Relaxed structures from a DFT study of TiCp2 adsorbed on Si-terminated C54-TiSi2(111)

They can include metastable forms and reference structures, such as a clean host or a free molecule. Learned potentials proposed many of the starting structures, and made any amorphous part.

A slab (C10H10Si64Ti33, net moment 0.9 μB), relaxed in rev-vdW-DF2 with the first 40 atoms held:
117
Lattice="13.9682 0 0 -5.9337 13.0041 0 0 0 25" pbc="T T F"
Si 10.981 0.555 6
Si 1.509 2.181 6
Si 6.006 3.806 6
Si 10.502 5.432 6
Si 1.03 7.057 6
Si 5.526 8.683 6
Si -3.946 10.308 6
Si 0.551 11.934 6
Si 8.08 1.548 6.934
Si -1.392 3.174 6.934
Si 3.104 4.799 6.934
Si 7.601 6.425 6.934
Si -1.871 8.05 6.934
Si 2.625 9.676 6.934
Si 7.122 11.301 6.934
Si -2.35 12.927 6.934
Ti 13.449 0.798 7.256
Ti 3.977 2.423 7.256
Ti 8.473 4.049 7.256
Ti -0.999 5.674 7.256
Ti 3.498 7.3 7.256
Ti 7.994 8.925 7.256
Ti -1.478 10.551 7.256
Ti 3.019 12.176 7.256
Ti 6.051 0.165 8.19
Ti 10.548 1.791 8.19
Ti 1.076 3.416 8.19
Ti 5.572 5.042 8.19
Ti 10.068 6.667 8.19
Ti 0.597 8.293 8.19
Ti 5.093 9.918 8.19
Ti -4.379 11.544 8.19
Si 1.948 1.04 8.512
Si 6.445 2.666 8.512
Si 10.941 4.291 8.512
Si 1.469 5.917 8.512
Si 5.965 7.542 8.512
Si -3.506 9.168 8.512
Si 0.99 10.793 8.512
Si 5.486 12.419 8.512
Si 13.009 2.078 9.45
Si 8.503 0.453 9.454
Si 3.533 3.703 9.459
Si 8.024 5.326 9.455
Si -1.447 6.957 9.457
Si 3.051 8.578 9.457
Si 7.547 10.203 9.454
Si -1.921 11.833 9.455
Si 4.338 1.293 9.739
Si 8.834 2.922 9.739
Si -0.644 4.546 9.737
Si 3.857 6.168 9.736
Si 8.349 7.789 9.719
Si -1.117 9.423 9.728
Si 3.376 11.046 9.73
Si 7.874 12.668 9.734
Si 10.919 0.658 10.542
Si 1.446 2.287 10.546
Si 5.937 3.913 10.549
Si 5.455 8.784 10.544
Si -4.016 10.418 10.532
Si 0.487 12.044 10.546
Si 10.462 5.541 10.63
Si 0.958 7.163 10.555
Ti 6.82 1.526 11.135
Ti 11.313 3.142 11.107
Ti 1.837 4.776 11.127
Ti 6.339 6.401 11.127
Ti -3.138 8.037 11.108
Ti 1.364 9.654 11.129
Ti 5.856 11.268 11.123
Ti -3.617 12.899 11.136
Ti 13.36 0.929 11.895
Ti 3.891 2.555 11.906
Ti 8.406 4.163 11.925
Ti -1.093 5.803 11.918
Ti 3.409 7.426 11.905
Ti 7.926 9.038 11.895
Ti -1.554 10.689 11.892
Ti 2.933 12.294 11.899
Si -0.279 3.463 12.233
Si 8.788 6.681 12.181
Si -0.749 8.344 12.243
Si 4.696 0.217 12.267
Si 9.216 1.819 12.255
Si 4.223 5.09 12.265
Si 3.745 9.958 12.268
Si 8.214 11.591 12.261
Si 11.073 0.374 12.897
Si 1.592 2.058 12.907
Si 6.102 3.692 12.912
Si 1.117 6.934 12.921
Si 5.626 8.564 12.902
Si -3.855 10.261 12.888
Si 0.639 11.825 12.908
Si 10.615 5.157 13.065
H 11.632 2.707 14.276
H -2.779 8.122 14.286
H 8.772 7.247 15.083
C 11.683 3.162 15.262
C -3.014 7.7 15.259
H -0.17 3.907 15.354
Ti 11.155 5.386 15.643
C 9.681 7.237 15.682
C -1.133 3.769 15.841
H 9.63 2.792 16.08
C 10.638 3.175 16.23
C -2.089 7.501 16.319
H -1.032 7.758 16.299
C 9.813 6.735 17.002
C -1.476 4.174 17.153
C 11.135 3.805 17.394
C -2.799 6.915 17.401
H 9.017 6.307 17.606
H -0.82 4.683 17.854
H 10.577 3.994 18.307
H -2.382 6.647 18.368

A slab (C10H10Si64Ti33, net moment 0.9 μB), relaxed in rev-vdW-DF2 with the first 40 atoms held:
117
Lattice="13.9682 0 0 -5.9337 13.0041 0 0 0 25" pbc="T T F"
Si 10.981 0.555 6
Si 1.509 2.181 6
Si 6.006 3.806 6
Si 10.502 5.432 6
Si 1.03 7.057 6
Si 5.526 8.683 6
Si -3.946 10.308 6
Si 0.551 11.934 6
Si 8.08 1.548 6.934
Si -1.392 3.174 6.934
Si 3.104 4.799 6.934
Si 7.601 6.425 6.934
Si -1.871 8.05 6.934
Si 2.625 9.676 6.934
Si 7.122 11.301 6.934
Si -2.35 12.927 6.934
Ti 13.449 0.798 7.256
Ti 3.977 2.423 7.256
Ti 8.473 4.049 7.256
Ti -0.999 5.674 7.256
Ti 3.498 7.3 7.256
Ti 7.994 8.925 7.256
Ti -1.478 10.551 7.256
Ti 3.019 12.176 7.256
Ti 6.051 0.165 8.19
Ti 10.548 1.791 8.19
Ti 1.076 3.416 8.19
Ti 5.572 5.042 8.19
Ti 10.068 6.667 8.19
Ti 0.597 8.293 8.19
Ti 5.093 9.918 8.19
Ti -4.379 11.544 8.19
Si 1.948 1.04 8.512
Si 6.445 2.666 8.512
Si 10.941 4.291 8.512
Si 1.469 5.917 8.512
Si 5.965 7.542 8.512
Si -3.506 9.168 8.512
Si 0.99 10.793 8.512
Si 5.486 12.419 8.512
Si 8.513 0.452 9.45
Si 13.005 2.078 9.459
Si 3.528 3.701 9.455
Si 8.025 5.332 9.457
Si -1.445 6.952 9.457
Si 3.051 8.578 9.453
Si 7.551 10.208 9.455
Si -1.927 11.831 9.454
Si 4.338 1.297 9.739
Si 8.828 2.921 9.738
Si -0.639 4.543 9.736
Si 3.852 6.164 9.718
Si 8.355 7.797 9.729
Si -1.12 9.42 9.73
Si 3.378 11.043 9.734
Si 7.876 12.672 9.739
Si 10.918 0.662 10.546
Si 1.44 2.287 10.549
Si 0.959 7.159 10.544
Si 5.457 8.793 10.533
Si -4.01 10.418 10.546
Si 0.489 12.037 10.543
Si 5.966 3.915 10.629
Si 10.429 5.538 10.554
Ti 6.817 1.516 11.107
Ti 11.309 3.151 11.127
Ti 1.842 4.776 11.127
Ti 6.334 6.412 11.109
Ti -3.132 8.028 11.129
Ti 1.359 9.643 11.123
Ti 5.855 11.274 11.136
Ti -3.61 12.905 11.135
Ti 13.363 0.93 11.906
Ti 3.909 2.537 11.925
Ti 8.378 4.178 11.918
Ti -1.087 5.8 11.904
Ti 3.429 7.413 11.895
Ti 7.918 9.064 11.892
Ti -1.564 10.669 11.898
Ti 2.93 12.307 11.895
Si 9.192 1.838 12.234
Si 4.29 5.056 12.176
Si 8.721 6.719 12.247
Si 4.72 0.193 12.254
Si -0.273 3.464 12.265
Si -0.752 8.332 12.267
Si 3.719 9.965 12.261
Si 8.234 11.596 12.267
Si 11.064 0.433 12.908
Si 1.606 2.067 12.912
Si 10.589 5.311 12.921
Si 1.13 6.938 12.902
Si 5.617 8.632 12.889
Si -3.857 10.199 12.908
Si 0.643 11.751 12.897
Si 6.118 3.534 13.063
H 7.15 1.085 14.262
H 6.684 6.49 14.317
H 4.249 5.614 15.06
C 7.177 1.529 15.254
C 6.429 6.061 15.282
H 9.28 2.298 15.393
Ti 6.617 3.743 15.649
C 5.147 5.597 15.675
C 8.31 2.143 15.861
H 5.114 1.126 16.029
C 6.114 1.519 16.202
C 7.333 5.849 16.357
H 8.39 6.103 16.36
C 5.251 5.082 16.993
C 7.938 2.528 17.171
C 6.582 2.141 17.382
C 6.6 5.256 17.42
H 4.442 4.651 17.578
H 8.576 3.036 17.89
H 6.004 2.314 18.287
H 6.999 4.978 18.392

A slab (C10H10Si64Ti33, net moment 0.9 μB), relaxed in rev-vdW-DF2 with the first 40 atoms held:
117
Lattice="13.9682 0 0 -5.9337 13.0041 0 0 0 25" pbc="T T F"
Si 10.981 0.555 6
Si 1.509 2.181 6
Si 6.006 3.806 6
Si 10.502 5.432 6
Si 1.03 7.057 6
Si 5.526 8.683 6
Si -3.946 10.308 6
Si 0.551 11.934 6
Si 8.08 1.548 6.934
Si -1.392 3.174 6.934
Si 3.104 4.799 6.934
Si 7.601 6.425 6.934
Si -1.871 8.05 6.934
Si 2.625 9.676 6.934
Si 7.122 11.301 6.934
Si -2.35 12.927 6.934
Ti 13.449 0.798 7.256
Ti 3.977 2.423 7.256
Ti 8.473 4.049 7.256
Ti -0.999 5.674 7.256
Ti 3.498 7.3 7.256
Ti 7.994 8.925 7.256
Ti -1.478 10.551 7.256
Ti 3.019 12.176 7.256
Ti 6.051 0.165 8.19
Ti 10.548 1.791 8.19
Ti 1.076 3.416 8.19
Ti 5.572 5.042 8.19
Ti 10.068 6.667 8.19
Ti 0.597 8.293 8.19
Ti 5.093 9.918 8.19
Ti -4.379 11.544 8.19
Si 1.948 1.04 8.512
Si 6.445 2.666 8.512
Si 10.941 4.291 8.512
Si 1.469 5.917 8.512
Si 5.965 7.542 8.512
Si -3.506 9.168 8.512
Si 0.99 10.793 8.512
Si 5.486 12.419 8.512
Si 8.513 0.452 9.45
Si 13.005 2.078 9.459
Si 3.528 3.7 9.455
Si 8.025 5.332 9.457
Si -1.445 6.952 9.457
Si 3.051 8.578 9.454
Si 7.551 10.208 9.455
Si -1.927 11.831 9.454
Si 4.338 1.297 9.739
Si 8.827 2.921 9.736
Si -0.639 4.543 9.736
Si 3.853 6.163 9.719
Si 8.355 7.797 9.727
Si -1.12 9.42 9.73
Si 3.377 11.043 9.734
Si 7.876 12.672 9.739
Si 10.919 0.662 10.546
Si 1.44 2.288 10.549
Si 0.959 7.159 10.544
Si 5.456 8.793 10.532
Si -4.009 10.418 10.546
Si 0.489 12.037 10.543
Si 5.965 3.916 10.632
Si 10.431 5.538 10.555
Ti 6.817 1.516 11.107
Ti 11.309 3.15 11.127
Ti 1.844 4.776 11.127
Ti 6.334 6.412 11.107
Ti -3.132 8.029 11.128
Ti 1.359 9.643 11.123
Ti 5.856 11.274 11.136
Ti -3.61 12.905 11.135
Ti 13.363 0.93 11.906
Ti 3.91 2.538 11.925
Ti 8.378 4.177 11.918
Ti -1.088 5.8 11.905
Ti 3.43 7.412 11.896
Ti 7.919 9.064 11.891
Ti -1.563 10.669 11.899
Ti 2.93 12.307 11.894
Si 9.194 1.837 12.228
Si 4.294 5.055 12.185
Si 8.725 6.718 12.239
Si 4.72 0.193 12.255
Si -0.273 3.464 12.265
Si -0.751 8.332 12.268
Si 3.718 9.965 12.262
Si 8.234 11.596 12.267
Si 11.064 0.432 12.907
Si 1.606 2.066 12.912
Si 10.589 5.305 12.922
Si 1.13 6.938 12.903
Si 5.617 8.637 12.888
Si -3.857 10.199 12.908
Si 0.643 11.753 12.897
Si 6.119 3.528 13.071
H 7.164 1.077 14.278
H 6.711 6.498 14.263
H 4.318 5.604 15.107
C 6.498 6.08 15.242
C 7.233 1.538 15.26
H 9.355 2.264 15.319
Ti 6.73 3.771 15.631
C 5.238 5.605 15.69
C 8.397 2.139 15.82
H 5.188 1.194 16.108
C 6.201 1.569 16.241
H 8.499 6.164 16.245
C 7.445 5.896 16.285
C 5.399 5.113 17.009
C 8.076 2.557 17.133
C 6.72 2.202 17.394
C 6.761 5.309 17.383
H 4.62 4.679 17.631
H 8.746 3.066 17.821
H 6.175 2.403 18.313
H 7.198 5.049 18.343

A slab (C10H10Si64Ti33, net moment 0.9 μB), relaxed in rev-vdW-DF2 with the first 40 atoms held:
117
Lattice="13.9682 0 0 -5.9337 13.0041 0 0 0 25" pbc="T T F"
Si 10.981 0.555 6
Si 1.509 2.181 6
Si 6.006 3.806 6
Si 10.502 5.432 6
Si 1.03 7.057 6
Si 5.526 8.683 6
Si -3.946 10.308 6
Si 0.551 11.934 6
Si 8.08 1.548 6.934
Si -1.392 3.174 6.934
Si 3.104 4.799 6.934
Si 7.601 6.425 6.934
Si -1.871 8.05 6.934
Si 2.625 9.676 6.934
Si 7.122 11.301 6.934
Si -2.35 12.927 6.934
Ti 13.449 0.798 7.256
Ti 3.977 2.423 7.256
Ti 8.473 4.049 7.256
Ti -0.999 5.674 7.256
Ti 3.498 7.3 7.256
Ti 7.994 8.925 7.256
Ti -1.478 10.551 7.256
Ti 3.019 12.176 7.256
Ti 6.051 0.165 8.19
Ti 10.548 1.791 8.19
Ti 1.076 3.416 8.19
Ti 5.572 5.042 8.19
Ti 10.068 6.667 8.19
Ti 0.597 8.293 8.19
Ti 5.093 9.918 8.19
Ti -4.379 11.544 8.19
Si 1.948 1.04 8.512
Si 6.445 2.666 8.512
Si 10.941 4.291 8.512
Si 1.469 5.917 8.512
Si 5.965 7.542 8.512
Si -3.506 9.168 8.512
Si 0.99 10.793 8.512
Si 5.486 12.419 8.512
Si -1.918 11.831 9.45
Si 8.508 0.452 9.459
Si 13 2.075 9.455
Si 3.528 3.706 9.457
Si 8.026 5.327 9.457
Si -1.446 6.952 9.453
Si 3.054 8.582 9.455
Si 7.545 10.206 9.454
Si 4.332 1.295 9.738
Si 8.832 2.917 9.736
Si -0.644 4.538 9.718
Si 3.858 6.171 9.729
Si 8.351 7.794 9.73
Si -1.119 9.418 9.734
Si 3.379 11.046 9.739
Si 7.876 12.675 9.739
Si 10.912 0.661 10.55
Si 10.43 5.533 10.544
Si 0.96 7.167 10.533
Si 5.462 8.792 10.546
Si -4.008 10.411 10.542
Si 0.487 12.04 10.546
Si 1.469 2.29 10.63
Si 5.932 3.912 10.554
Ti 6.812 1.525 11.128
Ti 11.314 3.15 11.127
Ti 1.837 4.786 11.108
Ti 6.339 6.402 11.129
Ti -3.138 8.017 11.123
Ti 1.358 9.648 11.136
Ti 5.861 11.279 11.135
Ti -3.613 12.895 11.107
Ti 13.381 0.911 11.925
Ti 3.881 2.552 11.918
Ti 8.384 4.174 11.904
Ti -1.068 5.787 11.895
Ti 3.422 7.438 11.892
Ti 7.908 9.043 11.898
Ti -1.567 10.682 11.895
Ti 2.932 12.308 11.906
Si 4.695 0.212 12.236
Si -0.206 3.429 12.177
Si 4.225 5.093 12.247
Si 9.198 1.838 12.265
Si 8.72 6.706 12.268
Si -0.779 8.34 12.261
Si 3.737 9.97 12.267
Si 8.257 11.571 12.254
Si 11.077 0.441 12.913
Si 6.092 3.684 12.921
Si 10.601 5.312 12.902
Si 1.12 7.01 12.889
Si 5.614 8.574 12.908
Si -3.854 10.125 12.897
Si 0.633 11.811 12.907
Si 1.622 1.904 13.064
H 2.157 4.859 14.297
H -3.299 12.456 14.279
H -0.265 3.974 15.071
C 1.914 4.436 15.267
C -3.26 12.908 15.267
H 4.78 0.671 15.377
Ti 2.12 2.123 15.649
C 0.639 3.967 15.677
C 3.815 0.522 15.857
H -5.315 12.515 16.069
C -4.312 12.908 16.227
C 2.83 4.238 16.335
H 3.886 4.499 16.325
C 0.76 3.464 16.998
C 3.457 0.919 17.167
C 2.103 0.536 17.396
C 2.112 3.649 17.41
H -0.039 3.032 17.595
H 4.103 1.433 17.874
H 1.535 0.717 18.305
H 2.521 3.38 18.38
